Relaxed point defects in SmCuW2O8 (P-1)

Each is one defect in a periodic cell, named by the atoms that it adds and removes. Nearby atoms may have rearranged, and its site needn't be the most stable one. Unless it was free, the lattice is the bulk crystal's, which may come from another functional.

O in place of one Sm atom (Cu8O65Sm7W16, charge -5), loosely relaxed in r2SCAN:
96
Lattice="7.289 -7.3931 0.0985 -0.5701 -0.9426 -11.82 10.3973 3.1227 -5.9057" pbc="T T T"
O 8.036 1.576 -16.525
O 12.303 -2.118 -16.092
W 13.606 -5.378 -15.808
O 14.06 -3.935 -14.882
O 10.354 0.228 -14.825
O 6.118 0.684 -14.759
O 9.377 -2.338 -14.391
Sm 6.811 -1.632 -14.411
W 10.109 -0.897 -13.559
O 4.688 -1.522 -13.392
W 2.953 -0.758 -13.428
O 11.528 -4.091 -13.326
O 11.897 -1.459 -13.266
O 8.293 -0.467 -12.987
O 9.03 -5.192 -12.862
O 15.733 -5.194 -12.8
Cu 15.669 -3.327 -12.735
O 6.607 -5.53 -12.396
O 6.674 -2.862 -12.312
O 13.828 -2.932 -12.254
W 4.901 -3.115 -11.968
Cu 8.458 -3.547 -11.851
W 12.065 -3.096 -11.944
O 3.398 0.192 -11.868
O 10.358 0.247 -11.863
O 10.092 -2.376 -11.659
O 2.94 -2.355 -11.647
W 8.447 1.043 -11.585
W 7.982 -6.259 -11.464
Cu 12.157 -6.052 -11.474
Cu 4.995 -6.296 -11.325
O 6.672 0.876 -11.156
O 4.674 -4.307 -10.625
O 11.841 -4.286 -10.57
O 5.034 -1.596 -10.608
O 12.153 -1.578 -10.553
O 6.663 -6.841 -10.409
O 1.559 -0.461 -10.27
O 8.886 -5.131 -10.232
O 8.544 -0.666 -10.2
O 9.097 2.008 -10.216
W 10.295 -1.24 -10.017
W 3.166 -1.138 -10.044
O 3.984 0.287 -9.181
Sm 6.392 -0.375 -9.101
O 11.009 0.182 -9.118
O 10.144 -2.527 -8.821
O 2.989 -2.419 -8.811
O 7.003 -2.698 -8.72
O 14.191 -2.731 -8.679
Sm 10.578 -4.893 -8.633
Sm 3.555 -4.714 -8.588
O 13.393 -5.467 -8.501
Sm 10.657 2.484 -8.507
O 5.938 -5.317 -8.382
W 14.023 -4.069 -7.551
W 6.826 -4 -7.551
O 8.549 -4.723 -7.394
O 7.97 0.028 -7.393
O 15.793 -4.691 -7.314
O 0.856 -0.172 -7.151
O 12.163 -3.716 -7.053
O 4.966 -3.557 -6.969
O 12.486 -1.01 -6.957
O 5.264 -0.874 -6.982
O 10.446 -6.13 -6.436
O 10.362 1.125 -6.407
Cu 1.608 -1.74 -6.183
Cu 4.944 1.011 -6.128
Cu 12.187 0.879 -6
W 8.583 1.045 -6.028
W 8.709 -6.315 -5.914
O 7.026 -2.869 -5.884
O 6.627 1.815 -5.866
O 6.794 -5.504 -5.762
O 14.219 -2.986 -5.835
W 12.282 -2.224 -5.614
W 5.054 -2.065 -5.643
Cu 8.707 -2.03 -5.612
O 10.514 -2.261 -5.311
O 3.276 -2.143 -5.269
O 8.419 -0.169 -4.694
O 8.812 -4.67 -4.626
O 1.372 0.107 -4.499
O 12.359 -3.897 -4.327
O 5.2 -3.74 -4.3
O 5.736 -1.1 -4.291
W 6.962 -4.375 -4.071
Sm 3.109 -3.501 -3.095
O 7.654 -2.982 -3.133
O 6.797 -5.735 -2.991
Sm 10.284 -3.699 -2.995
O 10.97 -6.032 -2.799
O 2.694 -1.288 -2.421
O 4.79 -3.136 -1.502
O 8.923 -6.831 -0.946

Cu in place of one W atom (Cu9O64Sm8W15, charge -5), loosely relaxed in r2SCAN:
96
Lattice="7.289 -7.3931 0.0985 -0.5701 -0.9426 -11.82 10.3973 3.1227 -5.9057" pbc="T T T"
O 15.387 -5.673 -16.423
O 12.297 -2.096 -16.101
W 13.516 -5.398 -15.889
O 14.072 -4.004 -14.933
O 6.105 0.672 -14.839
O 10.258 0.416 -14.732
Sm 6.785 -1.714 -14.595
O 9.352 -2.243 -14.426
W 10.079 -0.844 -13.524
O 4.698 -1.367 -13.351
O 11.314 -4.155 -13.298
O 11.821 -1.509 -13.299
O 8.664 -5.075 -12.918
O 15.819 -5.148 -12.905
O 8.263 -0.464 -12.945
O 6.605 -2.924 -12.353
O 13.716 -3.121 -12.264
W 11.953 -3.144 -11.961
W 4.845 -3.029 -12
O 10.362 0.337 -11.896
O 10.45 -7.002 -11.779
O 2.862 -2.237 -11.756
O 9.985 -2.314 -11.653
Cu 4.931 -6.169 -11.561
W 8.511 -6.197 -11.562
W 8.427 1.127 -11.607
Cu 12.137 -6.137 -11.43
O 6.746 -6.314 -11.166
O 6.664 0.967 -11.214
Cu 8.207 -2.884 -10.904
O 4.646 -4.251 -10.688
O 4.885 -1.493 -10.666
O 11.743 -4.297 -10.575
O 12.117 -1.588 -10.613
O 1.329 -0.497 -10.29
O 9.032 2.198 -10.303
O 9.116 -5.193 -10.202
O 8.635 -0.398 -10.192
W 3.067 -1.132 -10.052
W 10.31 -1.212 -9.993
O 7.227 -2.537 -9.304
O 11.059 0.236 -9.156
O 3.774 0.266 -9.16
Sm 6.474 -0.543 -9.115
Sm 6.537 -7.67 -8.995
O 2.915 -2.454 -8.915
O 14.146 -2.762 -8.737
O 10.241 -2.448 -8.746
Sm 3.695 -4.789 -8.566
Cu 6.842 -4.186 -8.603
O 13.291 -5.464 -8.484
O 5.812 -5.709 -8.375
Sm 10.735 -4.867 -8.418
W 14.007 -4.085 -7.588
O 15.774 -4.647 -7.368
O 8.03 0.034 -7.39
O 8.21 -7.442 -7.319
O 8.766 -4.789 -7.343
O 5.329 -1.108 -7.211
O 12.179 -3.667 -7.014
O 12.508 -0.933 -6.993
O 4.608 -3.684 -6.842
O 10.366 1.253 -6.466
Cu 5.219 -6.109 -6.403
O 10.672 -6.265 -6.314
W 8.843 -6.227 -6.113
Cu 12.167 0.913 -6.115
W 8.6 1.088 -6.068
Cu 8.744 -2.448 -5.957
O 14.208 -2.931 -5.88
O 6.644 1.834 -5.878
O 6.969 -2.955 -5.804
W 5.177 -2.259 -5.831
W 12.281 -2.129 -5.659
Cu 1.644 -1.808 -5.715
O 6.873 -5.66 -5.585
Cu 4.991 0.497 -5.516
O 10.489 -2.197 -5.395
O 3.427 -2.14 -5.109
O 8.928 -4.742 -4.656
O 1.362 -0.002 -4.719
O 8.514 -0.042 -4.698
O 5.766 -0.962 -4.428
O 12.324 -3.829 -4.344
O 5.262 -3.774 -4.182
W 7.004 -4.427 -4.145
Sm 10.207 -3.562 -3.164
Sm 3.167 -3.49 -3.237
O 7.815 -2.99 -3.236
O 10.945 -5.908 -2.809
O 6.914 -5.636 -2.838
Sm 0.268 -0.537 -2.773
O 2.764 -1.215 -2.585
W 3.517 0.191 -1.735
O 4.769 -3.062 -1.538
O 8.971 -6.821 -1.059

Cu in place of one W atom (Cu9O64Sm8W15, charge -4, atomic moments summing to 1 μB), loosely relaxed in r2SCAN:
96
Lattice="7.289 -7.3931 0.0985 -0.5701 -0.9426 -11.82 10.3973 3.1227 -5.9057" pbc="T T T"
O 15.406 -5.69 -16.45
O 12.315 -2.086 -16.109
W 13.548 -5.392 -15.894
O 14.189 -3.992 -14.968
O 6.124 0.693 -14.832
O 10.246 0.433 -14.711
Sm 6.784 -1.693 -14.602
O 9.348 -2.238 -14.426
W 10.068 -0.839 -13.523
O 4.684 -1.372 -13.366
O 11.313 -4.152 -13.297
O 11.812 -1.497 -13.294
O 8.656 -5.07 -12.915
O 15.81 -5.128 -12.88
O 8.253 -0.459 -12.937
O 6.592 -2.913 -12.387
O 13.713 -3.102 -12.282
W 11.951 -3.137 -11.964
W 4.832 -3.032 -12.003
O 10.346 0.333 -11.872
O 10.444 -7.01 -11.784
O 2.857 -2.248 -11.754
Cu 4.943 -6.168 -11.578
W 8.514 -6.194 -11.563
O 9.972 -2.307 -11.646
W 8.419 1.126 -11.605
Cu 12.133 -6.136 -11.479
O 6.75 -6.309 -11.156
O 6.654 0.968 -11.206
Cu 8.104 -2.804 -10.961
O 4.669 -4.25 -10.684
O 4.892 -1.5 -10.67
O 11.752 -4.295 -10.584
O 12.105 -1.59 -10.602
O 1.327 -0.492 -10.271
O 9.03 2.162 -10.278
O 9.13 -5.209 -10.193
O 8.6 -0.446 -10.186
W 3.061 -1.138 -10.06
W 10.303 -1.203 -9.988
O 7.151 -2.634 -9.342
O 3.796 0.255 -9.169
Sm 6.432 -0.496 -9.129
O 11.046 0.235 -9.144
Sm 6.496 -7.653 -8.992
O 2.916 -2.456 -8.92
O 14.141 -2.771 -8.751
O 10.189 -2.458 -8.76
Sm 3.691 -4.786 -8.573
O 13.288 -5.481 -8.478
O 5.921 -5.6 -8.368
Sm 10.755 -4.874 -8.432
Cu 7.184 -4.168 -8.352
W 13.999 -4.085 -7.596
O 8.732 -4.817 -7.371
O 15.761 -4.658 -7.375
O 8.003 0.027 -7.406
O 8.19 -7.442 -7.303
O 5.329 -1.1 -7.227
O 12.178 -3.671 -7.009
O 12.508 -0.935 -7.001
O 4.625 -3.671 -6.876
O 10.354 1.23 -6.489
Cu 5.22 -6.075 -6.44
O 10.639 -6.243 -6.308
W 8.816 -6.273 -6.058
Cu 12.153 0.909 -6.11
W 8.59 1.072 -6.076
O 14.216 -2.931 -5.898
Cu 8.758 -2.447 -5.929
O 6.64 1.828 -5.861
O 6.978 -2.957 -5.832
W 5.185 -2.253 -5.846
W 12.293 -2.122 -5.661
Cu 1.644 -1.851 -5.712
O 6.87 -5.673 -5.57
Cu 4.946 0.5 -5.498
O 10.504 -2.203 -5.381
O 3.432 -2.152 -5.128
O 8.925 -4.74 -4.664
O 8.512 -0.059 -4.711
O 1.354 -0.034 -4.71
O 5.764 -0.956 -4.452
O 12.363 -3.809 -4.319
O 5.27 -3.774 -4.196
W 7.008 -4.423 -4.133
Sm 10.217 -3.559 -3.159
Sm 3.169 -3.491 -3.241
O 7.813 -2.984 -3.245
O 10.93 -5.912 -2.822
O 6.917 -5.632 -2.833
Sm 0.245 -0.551 -2.73
O 2.75 -1.217 -2.588
W 3.502 0.191 -1.742
O 4.76 -3.074 -1.533
O 8.961 -6.824 -1.05

W in place of one Sm atom (Cu8O64Sm7W17, charge +3), loosely relaxed in r2SCAN:
96
Lattice="7.289 -7.3931 0.0985 -0.5701 -0.9426 -11.82 10.3973 3.1227 -5.9057" pbc="T T T"
O 8.084 1.621 -16.555
O 12.363 -2.061 -16.144
W 13.572 -5.396 -15.882
O 14.154 -3.943 -15.014
O 6.082 0.708 -14.801
O 10.31 0.77 -14.714
O 9.466 -2.091 -14.554
Sm 13.961 -1.731 -14.46
Sm 6.761 -1.569 -14.514
W 10.167 -0.72 -13.636
O 16.049 -5.081 -13.34
O 11.315 -4.034 -13.314
O 4.611 -1.357 -13.306
O 11.885 -1.374 -13.349
O 8.308 -0.327 -13.143
O 8.36 -5.127 -12.618
O 6.551 -2.895 -12.441
O 13.76 -3.023 -12.274
Cu 8.388 -3.195 -12.067
W 4.814 -3.103 -11.974
W 11.976 -3.059 -11.96
O 10.316 0.423 -11.973
O 9.985 -2.163 -11.86
W 8.354 1.194 -11.836
O 10.332 -7.045 -11.65
Cu 12.05 -6.149 -11.573
O 2.877 -2.295 -11.633
O 6.596 1.159 -11.576
Cu 15.495 -3.522 -11.517
W 8.44 -6.375 -11.353
Cu 5.004 -6.32 -11.181
O 4.764 -4.348 -10.656
O 11.713 -4.261 -10.646
O 4.971 -1.569 -10.595
O 12.014 -1.536 -10.633
O 6.72 -6.854 -10.547
O 16.253 -5.012 -10.485
O 8.446 -0.312 -10.414
O 9.074 -5.352 -10.051
W 10.174 -1.094 -10.128
O 1.358 -0.624 -9.979
W 3.178 -1.216 -9.942
O 10.924 0.274 -9.21
Sm 6.402 -0.36 -9.099
O 3.886 0.242 -9.125
O 9.956 -2.408 -8.999
O 6.995 -2.893 -8.813
O 14.184 -2.742 -8.818
W 6.934 -7.724 -8.729
O 3.07 -2.474 -8.744
Sm 10.588 2.524 -8.569
O 13.302 -5.44 -8.545
Sm 10.789 -4.806 -8.526
O 6.339 -5.757 -8.389
W 6.876 -4.146 -7.601
W 14.031 -4.03 -7.632
O 8.151 -7.344 -7.451
O 7.989 0.063 -7.477
O 8.661 -4.696 -7.352
O 15.772 -4.664 -7.417
O 12.19 -3.631 -7.078
O 5.354 -1.013 -7.086
O 5.074 -3.783 -7.038
O 12.445 -0.933 -7.018
O 10.352 1.187 -6.494
O 10.547 -6.228 -6.377
Cu 5.054 0.851 -6.197
W 8.591 1.056 -6.09
O 7.115 -2.969 -5.96
Cu 12.151 0.896 -6.028
W 8.818 -6.213 -5.911
O 14.25 -2.924 -5.939
O 6.649 1.847 -5.908
O 6.825 -5.553 -5.714
W 5.175 -2.164 -5.713
W 12.321 -2.132 -5.67
Cu 8.756 -2.005 -5.723
Cu 1.627 -1.931 -5.742
O 3.41 -2.27 -5.329
O 10.551 -2.255 -5.275
O 8.427 -0.171 -4.782
O 1.317 -0.135 -4.817
O 8.934 -4.803 -4.642
O 12.375 -3.835 -4.364
O 5.769 -1.142 -4.377
O 5.281 -3.787 -4.28
W 7.015 -4.371 -4.075
O 7.829 -2.967 -3.255
Sm 3.105 -3.534 -3.166
Sm 10.352 -3.527 -3.177
O 6.933 -5.653 -2.887
O 10.812 -5.876 -2.676
O 2.703 -1.207 -2.607
W 3.432 0.158 -1.672
O 4.726 -3.081 -1.524
O 8.875 -6.911 -0.905

W in place of one Sm atom (Cu8O64Sm7W17, charge +2, atomic moments summing to 1 μB), loosely relaxed in r2SCAN:
96
Lattice="7.289 -7.3931 0.0985 -0.5701 -0.9426 -11.82 10.3973 3.1227 -5.9057" pbc="T T T"
O 8.106 1.633 -16.522
O 12.354 -2.057 -16.141
W 13.581 -5.392 -15.871
O 14.131 -3.935 -14.995
O 6.088 0.708 -14.797
O 10.334 0.711 -14.702
O 9.475 -2.121 -14.545
Sm 13.967 -1.722 -14.455
Sm 6.771 -1.578 -14.507
W 10.17 -0.744 -13.625
O 16.038 -5.126 -13.346
O 11.315 -4.054 -13.3
O 4.624 -1.363 -13.312
O 11.898 -1.396 -13.334
O 8.311 -0.353 -13.129
O 8.399 -5.121 -12.677
O 6.555 -2.907 -12.427
O 13.765 -3.027 -12.256
Cu 8.386 -3.184 -12.048
W 4.811 -3.096 -11.972
W 11.978 -3.07 -11.951
O 10.319 0.408 -11.958
O 9.997 -2.182 -11.837
W 8.362 1.191 -11.842
O 10.344 -7.046 -11.668
Cu 12.057 -6.139 -11.569
O 2.873 -2.289 -11.648
O 6.604 1.146 -11.577
W 8.446 -6.35 -11.382
Cu 15.47 -3.519 -11.449
Cu 4.998 -6.29 -11.21
O 6.74 -6.796 -10.626
O 4.739 -4.322 -10.645
O 11.725 -4.261 -10.626
O 4.963 -1.554 -10.603
O 12.021 -1.541 -10.619
O 16.251 -5.014 -10.479
O 8.453 -0.32 -10.399
O 9.087 -5.327 -10.079
W 10.179 -1.096 -10.116
W 3.157 -1.2 -9.962
O 1.339 -0.617 -10.014
O 10.929 0.275 -9.199
Sm 6.398 -0.37 -9.093
O 3.877 0.248 -9.135
O 9.959 -2.406 -8.984
W 6.887 -7.744 -8.774
O 6.982 -2.881 -8.811
O 14.194 -2.753 -8.821
O 3.056 -2.468 -8.768
Sm 10.595 2.53 -8.568
O 13.317 -5.451 -8.532
Sm 10.769 -4.81 -8.51
O 6.316 -5.732 -8.416
W 6.866 -4.152 -7.611
W 14.033 -4.034 -7.624
O 7.991 0.063 -7.461
O 8.135 -7.327 -7.438
O 8.654 -4.664 -7.354
O 15.778 -4.666 -7.404
O 12.194 -3.64 -7.078
O 5.342 -0.991 -7.074
O 5.064 -3.767 -7.04
O 12.45 -0.946 -7.023
O 10.358 1.19 -6.484
O 10.531 -6.221 -6.4
Cu 5.045 0.876 -6.153
W 8.597 1.064 -6.08
W 8.788 -6.251 -5.958
O 7.106 -2.958 -5.96
Cu 12.155 0.887 -6.038
O 14.248 -2.926 -5.934
O 6.662 1.851 -5.892
O 6.808 -5.547 -5.729
W 5.182 -2.156 -5.708
W 12.316 -2.136 -5.664
Cu 8.747 -1.987 -5.712
Cu 1.631 -1.924 -5.74
O 3.415 -2.273 -5.324
O 10.546 -2.263 -5.282
O 8.433 -0.156 -4.765
O 1.309 -0.128 -4.804
O 8.913 -4.811 -4.662
O 12.378 -3.836 -4.36
O 5.772 -1.131 -4.368
O 5.288 -3.785 -4.285
W 7.031 -4.377 -4.087
O 7.828 -2.967 -3.255
Sm 3.117 -3.541 -3.17
Sm 10.331 -3.549 -3.179
O 6.925 -5.658 -2.897
O 10.834 -5.889 -2.701
O 2.719 -1.216 -2.614
W 3.443 0.157 -1.684
O 4.724 -3.085 -1.52
O 8.89 -6.904 -0.936
